Relaxed structures: amorphous Sn57Mg24In11Ga8 oxide

A learned potential made each cell by melting and quenching, and DFT then relaxed it at 0 K.

A cell of the glass, with its volume free (Ga3In5Mg9O63Sn21), relaxed in r2SCAN+rVV10:
101
Lattice="10.7596 0 0 0 10.7596 0 0 0 10.7596" pbc="T T T"
Sn 5.46 0.364 0.241
O 6.907 1.869 0.249
O 7.421 6.89 0.351
O 1.608 8.007 0.511
O 8.656 9.684 0.477
O 10.708 3.15 0.627
O 0.698 0.076 0.991
Sn 3.6 8.314 1.021
O 1.953 4.768 1.112
Sn 6.155 5.523 1.087
O 7.982 4.189 1.235
Mg 7.422 8.45 1.514
O 5.597 9.441 1.492
Sn 0.887 6.497 1.588
O 4.571 6.635 1.62
O 2.522 1.872 1.833
O 8.852 1.658 1.869
Sn 9.645 10.594 1.933
O 9.821 7.151 2.106
Sn 7.021 2.615 2.17
O 5.261 3.879 2.172
O 5.505 1.183 2.411
Sn 1.076 3.28 2.413
Mg 8.905 5.387 2.573
O 3 9.444 2.673
O 7.043 6.172 2.838
O 2.373 6.837 2.911
Mg 1.669 0.173 2.989
O 0.036 4.835 3.118
Mg 3.823 5.517 3.062
Sn 4.056 2.44 3.181
O 8.211 9.31 3.215
O 0.084 9.687 3.269
In 4.98 10.115 3.542
O 0.468 1.717 3.566
O 2.738 3.871 3.679
O 7.48 3.532 3.882
Sn 9.747 8.074 3.905
O 3.322 0.797 4.191
Sn 2.414 8.235 4.391
O 4.493 8.332 4.448
O 8.981 6.109 4.546
Sn 6.95 5.474 4.716
O 0.624 7.224 4.727
O 8.432 1.192 4.796
O 4.865 5.588 4.847
O 5.017 2.751 4.93
Ga 10.151 1.802 5.082
O 6.074 0.013 5.213
Mg 7.96 10.107 5.17
Sn 10.689 5.232 5.283
O 1.829 9.838 5.545
Sn 6.928 2.345 5.563
O 9.996 3.475 5.718
O 6.975 7.299 5.713
O 9.52 8.903 5.718
Ga 2.8 0.623 5.994
In 3.62 4.08 6.016
O 2.919 7.255 6.11
O 1.71 4.962 6.231
Sn 4.966 7.338 6.155
O 7.176 4.249 6.291
O 10.564 0.757 6.602
O 2.181 2.189 6.786
Mg 0.35 9.612 6.938
O 10.316 6.405 7.065
Sn 8.586 7.767 7.121
O 7.668 9.653 7.214
Sn 5.851 10.575 7.305
O 6.798 1.594 7.387
Sn 1.56 6.607 7.445
O 4.924 8.819 7.425
O 3.888 0.358 7.541
O 4.662 3.436 7.639
O 4.857 5.972 7.601
Sn 0.484 1.9 8.089
In 6.381 4.442 8.217
O 1.62 8.442 8.191
O 7.627 6.517 8.252
Mg 3.655 2.129 8.465
O 10.662 3.751 8.548
O 9.777 8.814 8.58
Mg 3.432 9.259 8.652
O 1.302 0.149 9.011
O 2.364 5.563 8.997
In 8.401 10.297 9.194
O 9.518 1.295 9.341
Ga 4.172 6.102 9.308
O 8.089 4.058 9.374
O 6.298 10.366 9.376
O 1.991 2.586 9.546
In 8.763 5.994 9.83
Mg 0.629 9.06 9.838
O 4.075 7.789 9.89
Sn 1.084 4.33 10.037
O 5.355 4.935 10.104
O 4.162 1.679 10.333
Sn 8.834 2.684 10.6
O 10.659 5.929 10.555
Sn 2.226 0.936 10.73
O 3.472 10.073 10.68

A cell of the glass, with its volume free (Ga3In3Mg9O62Sn22), relaxed in r2SCAN+rVV10:
99
Lattice="10.5955 0 0 0 10.5955 0 0 0 10.5955" pbc="T T T"
O 7.282 3.567 0.064
Sn 6.643 1.586 0.293
Mg 1.347 10.455 0.339
Sn 4.607 5.72 0.365
Sn 7.817 5.961 0.397
Mg 6.351 8.992 0.41
O 4.937 10.495 0.734
O 9.684 5.209 0.801
Mg 2.914 2.727 0.881
O 7.632 10.526 1.077
Ga 10.055 3.369 1.229
O 1.287 3.829 1.214
O 4.237 4.027 1.39
O 8.337 7.677 1.369
Sn 9.44 9.772 1.611
O 6.335 5.576 1.721
O 1.621 6.286 1.746
O 4.133 7.088 1.887
O 2.374 9.901 1.996
O 10.559 0.78 2.19
O 6.332 1.889 2.234
O 0.196 8.401 2.365
O 3.507 1.652 2.48
O 5.995 8.963 2.498
O 8.988 3.063 2.609
Sn 2.265 7.951 2.621
Sn 4.321 10.332 2.626
Sn 4.992 3.098 3.033
Mg 7.067 0.099 3.128
Sn 5.823 7.077 3.091
In 1.478 4.777 3.246
Sn 9.284 7.3 3.272
Mg 1.701 0.83 3.386
O 8.537 9.317 3.456
O 10.11 5.537 3.694
Ga 9.909 1.925 3.809
O 1.085 2.689 3.841
Mg 8.341 4.479 3.818
O 7.562 6.391 3.91
O 3.529 4.064 3.98
O 3.606 8.927 3.967
O 5.417 0.45 4.195
O 2.101 6.9 4.332
O 8.278 1.006 4.374
O 6.443 3.673 4.556
O 4.936 6.484 4.771
O 0.302 0.393 4.934
O 2.946 1.106 5.104
O 9.941 7.928 5.084
O 9.126 3.245 5.227
Sn 9.375 9.807 5.329
Sn 2.631 3.093 5.471
O 1.338 4.647 5.498
Mg 0.63 6.508 5.592
Sn 3.52 7.693 5.705
Sn 7.498 2.136 5.875
Sn 4.512 0.166 6.018
In 6.043 5.278 6.135
O 5.19 8.912 6.348
Ga 10.432 3.948 6.369
Mg 1.575 0.455 6.541
O 2.433 9.228 6.517
O 5.796 1.537 6.659
O 8.352 0.187 6.772
O 3.972 3.963 6.787
O 9.914 5.684 6.782
O 1.37 2.477 6.875
O 7.305 6.874 6.942
O 2.128 6.708 7.077
O 7.008 3.643 7.347
O 4.673 6.596 7.388
O 10.083 8.778 7.452
O 3.48 0.828 7.668
O 9.73 2.943 7.745
Sn 9.119 7.005 7.989
Mg 5.129 2.873 8.062
Sn 6.054 7.98 8.069
O 0.388 0.459 8.217
Sn 3.185 5.327 8.16
In 1.479 8.419 8.291
Sn 9.11 10.3 8.646
Sn 0.857 2.325 8.841
O 7.954 8.551 8.938
Sn 8.309 3.4 8.983
O 1.533 4.285 9.012
O 8.323 5.488 9.122
O 5.492 9.507 9.14
O 7.838 1.286 9.208
O 4.676 4.539 9.275
O 0.175 7.021 9.339
Sn 3.938 0.157 9.498
O 5.05 1.864 9.727
O 2.511 9.363 9.781
O 2.878 6.35 9.951
O 6.087 7.018 10.146
O 2.215 1.486 10.17
O 9.951 2.619 10.185
O 10.147 9.857 10.37
Sn 0.985 5.639 10.563

A cell of the glass, with its volume free (Ga3In5Mg9O63Sn21), relaxed in r2SCAN+rVV10:
101
Lattice="10.6549 0 0 0 10.6549 0 0 0 10.6549" pbc="T T T"
O 9.174 9.619 0.23
Mg 4.012 1.096 0.327
O 6.377 4.836 0.307
Sn 7.263 10.414 0.404
Sn 4.442 4.51 0.702
O 10.398 4.512 0.799
O 1.56 6.713 0.841
O 0.148 1.898 1.049
Ga 9.172 2.883 1.133
O 5.633 0.511 1.25
O 2.274 3.932 1.252
In 0.736 10.534 1.406
O 7.993 1.458 1.636
O 4.557 2.757 1.573
In 8.964 7.935 1.64
Sn 3.131 7.541 1.84
O 2.708 0.691 1.881
O 7.216 6.867 1.998
Sn 0.825 5.374 2.174
O 4.267 5.822 2.245
O 7.533 9.532 2.307
Sn 6.18 1.974 2.596
O 1.9 9.016 2.612
O 10.158 9.338 2.713
O 8.826 3.67 2.796
O 4.461 8.689 2.831
In 2.439 2.578 2.851
O 9.916 6.59 3.004
Mg 6.293 8.147 3.244
In 7.774 5.391 3.38
O 1.881 6.517 3.445
O 0.804 3.869 3.567
Sn 3.317 10.208 3.606
Sn 8.703 10.563 3.605
O 6.16 3.768 3.702
O 4.869 0.991 3.846
O 10.236 1.197 3.766
Sn 0.532 8.01 4.133
O 7.398 1.367 4.336
Sn 4.718 5.242 4.285
O 3.31 3.81 4.379
O 6.218 6.52 4.437
O 2.239 1.142 4.461
Sn 9.846 3.054 4.514
O 7.152 9.265 4.769
O 8.469 4.394 5.248
O 9.808 9.54 5.156
Mg 1.833 5.351 5.265
O 3.524 6.536 5.278
O 1.849 9.119 5.256
Sn 6.019 0.15 5.413
O 4.277 9.768 5.421
Mg 0.661 0.292 5.557
O 0.324 6.734 5.683
In 3.476 2.201 5.83
Mg 6.782 3.275 5.777
O 8.214 6.969 5.951
O 0.301 4.247 6.081
O 10.02 1.851 6.288
O 5.416 4.709 6.266
Ga 9.531 5.684 6.324
O 5.366 1.737 6.448
Sn 3.371 8.182 6.449
Sn 8.421 8.875 6.435
Mg 6.373 6.587 6.606
O 7.574 0.056 6.848
O 1.89 1.241 7.025
O 2.793 3.776 7.078
O 5.318 8.263 7.327
Sn 0.895 3.022 7.515
O 7.539 2.74 7.583
O 3.144 6.641 7.803
O 10.371 10.101 7.881
Sn 8.901 1.218 7.962
Sn 4.246 4.92 8.004
O 8.915 5.126 8.02
O 2.85 9.303 8.116
O 8.306 8.359 8.297
Mg 5.898 1.5 8.381
O 6.161 5.881 8.521
Sn 1.598 0.163 8.725
O 10.621 1.808 8.895
O 0.408 6.977 8.932
O 5.229 3.287 8.968
Sn 7.103 4.151 9.041
O 0.955 4.197 9.164
Sn 4.762 8.945 9.169
O 4.734 0.246 9.309
Sn 9.967 8.607 9.32
O 7.553 0.899 9.439
Mg 2.283 6.838 9.589
Sn 9.996 5.371 9.665
O 3.455 5.189 9.841
O 2.406 1.643 9.897
O 8.673 3.588 10.106
O 1.036 9.586 10.219
O 6.391 8.686 10.352
O 8.904 6.881 10.471
Ga 1.243 2.96 10.588
Mg 6.849 6.764 10.601
O 3.686 7.959 10.557

A cell of the glass, with its volume free (Ga3In3Mg9O62Sn22), relaxed in r2SCAN+rVV10:
99
Lattice="10.629 0 0 0 10.629 0 0 0 10.629" pbc="T T T"
Mg 3.207 5.76 0.06
Sn 3.775 0.58 0.232
Mg 5.698 3.9 0.291
O 9.789 9.438 0.298
O 9.427 3.988 0.413
In 0.887 3.679 0.803
O 9.815 6.78 0.869
O 0.972 1.63 1.044
O 4.24 7.41 1.011
O 5.667 10.565 1.045
O 7.092 5.328 1.107
O 6.745 2.619 1.308
Sn 8.545 8.274 1.533
In 9.85 0.637 1.647
O 1.789 5.382 1.597
O 2.845 10.228 1.721
O 3.75 2.054 1.763
O 4.531 4.643 1.805
O 1.246 8.001 1.82
O 6.574 8.113 1.942
O 8.128 10.178 2.15
Sn 8.213 3.804 2.156
Sn 5.57 6.359 2.212
Mg 0.143 6.511 2.642
Sn 3.018 8.401 2.574
Sn 2.18 1.307 2.75
O 9.174 2.172 3.009
Mg 5.341 2.696 2.994
Sn 6.273 9.943 2.966
O 9.661 4.881 3.08
O 1.453 3.247 3.199
Sn 2.887 4.844 3.195
O 0.584 0.257 3.325
O 9.324 7.82 3.348
O 3.731 6.662 3.469
O 4.599 9.068 3.673
O 6.318 1.103 3.81
O 7.003 3.642 3.807
O 6.288 6.348 4.058
O 4.041 3.674 4.344
O 1.248 5.757 4.322
O 3.057 1.024 4.547
O 2.119 8.795 4.49
Sn 0.033 3.968 4.571
Sn 8.091 1.651 4.71
O 6.884 8.989 4.738
O 9.19 10.524 5.048
Sn 8.679 8.281 5.233
Sn 0.549 10.156 5.171
Sn 5.236 7.673 5.273
In 7.282 4.984 5.429
O 9.033 3.315 5.584
Sn 3.191 2.611 5.82
O 8.912 6.281 5.836
Sn 1.732 7.157 5.829
O 10.603 8.347 5.858
O 1.288 3.282 5.958
Mg 3.396 10.218 5.953
O 3.657 6.453 6.129
O 7.223 1.204 6.47
O 4.878 9.17 6.546
O 1.575 0.538 6.607
O 6.267 6.529 6.626
O 5.95 4.017 6.777
O 4.437 1.474 6.928
O 2.28 8.692 7.029
Mg 6.571 10.014 6.95
O 0.817 5.865 7.106
O 8.003 8.683 7.12
Ga 6.081 2.302 7.356
O 3.309 3.908 7.457
Ga 9.705 6.296 7.528
Sn 4.822 5.554 7.638
Mg 1.327 4.153 7.851
O 9.757 0.044 8.195
Sn 0.935 0.632 8.549
O 0.212 2.607 8.557
O 8.91 4.973 8.609
Sn 3.158 8.427 8.723
O 4.723 7.195 8.865
O 9.966 7.591 8.856
Sn 8.673 9.19 8.935
O 7.115 2.65 8.966
O 6.935 10.287 9.083
Sn 9.056 3.012 9.229
Ga 3.529 3.105 9.186
O 2.605 1.433 9.351
O 4.679 4.684 9.509
O 1.563 9.601 9.581
O 2.089 7.005 9.688
O 4.306 9.707 9.667
O 2.098 4.171 9.82
O 4.958 2.046 9.997
O 7.633 7.871 10.223
Mg 8.488 5.97 10.3
Mg 5.684 8.441 10.358
Sn 6.843 1.131 10.474
O 8.837 1.408 10.538
Sn 0.602 8.014 10.518

A cell of the glass, with its volume free (Ga3In5Mg9O63Sn21), relaxed in r2SCAN+rVV10:
101
Lattice="10.771 0 0 0 10.771 0 0 0 10.771" pbc="T T T"
O 1.871 3.877 0.203
O 7.078 4.865 0.223
Sn 0.424 7.337 0.2
O 8.485 7.325 0.166
Ga 6.939 8.418 0.266
O 6.539 10.234 0.538
In 10.305 10.571 0.469
O 3.21 9.26 0.61
O 8.022 1.625 0.918
Sn 1.607 2.094 1.029
O 4.567 4.53 1.008
Ga 2.84 5.157 1.101
O 5.597 7.302 1.063
O 3.454 1.473 1.336
Mg 8.397 3.474 1.262
O 10.554 8.736 1.391
O 10.542 6.078 1.713
O 1.256 0.237 1.823
In 5.095 2.599 1.944
Sn 6.069 5.547 1.925
Mg 9.123 7.441 2.246
Sn 3.21 10.32 2.204
Sn 7.514 0.093 2.268
O 7.54 8.748 2.32
O 9.526 0.247 2.437
O 5.759 0.866 2.725
O 6.84 3.769 2.659
O 2.268 5.432 2.762
O 1.139 2.836 2.885
O 9.55 3.866 2.929
Ga 0.497 4.796 2.928
O 7.669 6.23 3.079
Mg 0.325 9.654 3.16
O 2.161 8.965 3.435
O 5.038 6.331 3.541
Sn 6.319 7.876 3.691
O 4.232 3.25 3.846
O 4.889 9.222 3.818
In 10.174 1.837 3.948
O 9.872 8.218 3.947
O 3.38 0.454 4.064
Mg 2.582 2.262 4.317
Sn 8.085 4.393 4.269
Mg 3.202 6.072 4.311
O 7.5 10.63 4.314
Mg 5.541 0.302 4.573
O 0.694 5.332 4.813
O 10.515 10.759 4.831
O 8.598 2.621 5.094
Sn 3.222 9.401 5.097
Sn 8.942 9.548 5.14
Mg 10.467 6.969 5.27
O 7.349 8.089 5.409
O 0.893 2.486 5.583
O 6.56 4.721 5.593
O 8.947 5.769 5.583
Sn 4.952 3.466 5.712
O 2.829 7.523 5.759
O 3.655 4.963 5.92
O 5.947 1.685 5.96
O 3.329 2.042 6.23
O 4.853 10.021 6.407
Sn 0.613 4.287 6.545
O 1.957 10.148 6.482
Mg 7.827 1.596 6.6
Sn 7.392 6.312 6.711
O 10.352 8.453 6.663
O 5.541 7.143 6.912
O 8.125 10.31 6.896
Sn 1.606 1.266 7.225
Sn 3.689 6.344 7.346
O 9.68 4.064 7.538
Sn 4.611 1.146 7.583
O 1.635 5.811 7.559
In 1.483 8.45 7.627
Sn 6.236 9.016 7.605
O 5.131 3.186 7.848
O 10.516 0.729 7.903
O 8.038 7.903 7.974
O 1.205 3.133 8.237
Sn 9.476 9.508 8.224
O 3.289 8.013 8.408
O 6.039 0.121 8.531
O 7.253 5.238 8.451
O 2.975 0.835 8.638
O 8.06 2.013 8.576
Sn 9.977 2.572 8.914
O 4.263 5.552 9.173
Mg 1.466 4.908 9.345
O 0.326 8.894 9.399
Sn 5.693 4.189 9.506
O 10.582 6.145 9.495
O 5.898 8.311 9.451
Sn 8.67 5.643 9.831
O 8.701 10.275 9.878
Sn 7.099 0.96 10.034
In 4.074 7.774 10.337
O 9.436 3.867 10.394
O 0.177 1.609 10.485
O 5.707 2.428 10.469
O 2.271 6.536 10.716

A cell of the glass, with its volume free (Ga3In3Mg9O60Sn21), relaxed in r2SCAN+rVV10:
96
Lattice="10.5696 0 0 0 10.5696 0 0 0 10.5696" pbc="T T T"
O 9.778 1.211 0.308
O 4.58 9.734 0.327
In 3.352 3.199 0.466
Ga 6.114 5.584 0.608
O 5.18 7.197 0.587
O 7.074 10.417 0.841
O 2.587 7.789 1.127
O 7.388 2.813 1.175
Mg 8.724 4.252 1.172
O 7.758 5.959 1.155
O 9.511 8.717 1.244
O 0.363 6.183 1.319
O 4.996 4.378 1.421
O 10.435 3.367 1.588
O 4.419 1.839 1.74
Mg 0.97 8.56 1.805
O 2.311 3.769 2.228
Mg 9.04 6.897 2.212
Sn 5.072 10.553 2.164
Sn 10.52 1.583 2.342
Mg 4.228 7.726 2.335
O 1.163 10.559 2.383
Sn 8.112 9.756 2.451
Sn 5.884 2.982 2.646
Ga 0.658 4.789 2.584
O 6.231 8.875 2.732
O 9.394 5.12 3.044
O 3.681 9.499 3.081
O 8.998 0.74 3.244
O 6.209 1.053 3.411
O 8.637 8.337 3.741
O 1.221 8.238 3.821
O 4.04 6.755 4.035
O 0.685 2.312 4.123
O 7.229 3.351 4.111
Sn 2.161 10.181 4.139
Sn 2.494 3.289 4.185
O 4.512 3.756 4.229
O 6.807 5.987 4.224
O 1.527 5.172 4.268
Mg 6.792 8.003 4.536
O 3.235 1.3 4.57
Sn 8.443 4.882 4.74
Sn 2.263 6.933 5.022
Mg 6.94 1.656 5.139
Mg 10.095 8.561 5.054
Sn 5.113 5.45 5.203
O 9.572 6.472 5.34
O 0.689 10.37 5.545
Mg 10.172 1.607 5.747
O 3.164 8.908 5.804
O 6.247 9.585 5.791
O 9.222 3.476 5.94
O 8.391 0.828 6.089
Ga 3.777 1.733 6.3
O 2.595 3.204 6.281
O 5.961 7.159 6.272
O 3.342 5.827 6.415
O 1.05 7.665 6.518
O 5.553 1.945 6.646
O 5.973 4.663 6.872
O 9.156 8.692 6.944
Sn 4.76 8.661 6.985
Sn 7.626 10.016 7.212
Sn 9.96 6.787 7.256
In 1.561 9.596 7.339
O 3.046 0.693 7.603
O 8.401 5.542 7.556
O 0.512 5.018 7.725
O 0.021 2.108 7.802
Sn 2.517 4.55 7.807
Sn 9.348 3.711 7.924
Sn 6.627 6.313 8.097
Sn 5.819 3.193 8.271
O 5.674 9.862 8.349
O 4.833 7.21 8.5
O 7.756 2.631 8.579
O 3.128 9.023 8.694
O 3.905 3.518 8.811
O 8.238 10.525 9.041
O 7.519 7.871 9.075
O 0.538 10.114 9.069
O 10.455 7.195 9.183
Sn 4.073 0.313 9.328
O 2.45 5.924 9.401
O 6.269 4.878 9.455
Sn 0.738 1.527 9.554
O 5.598 1.68 9.673
In 9.426 8.927 9.701
O 1.508 3.566 9.794
O 9.445 4.362 9.844
Sn 0.541 5.438 10.039
Sn 3.494 7.533 10.007
Mg 6.247 8.824 10.224
O 2.572 1.243 10.336
Sn 7.67 1.461 10.296
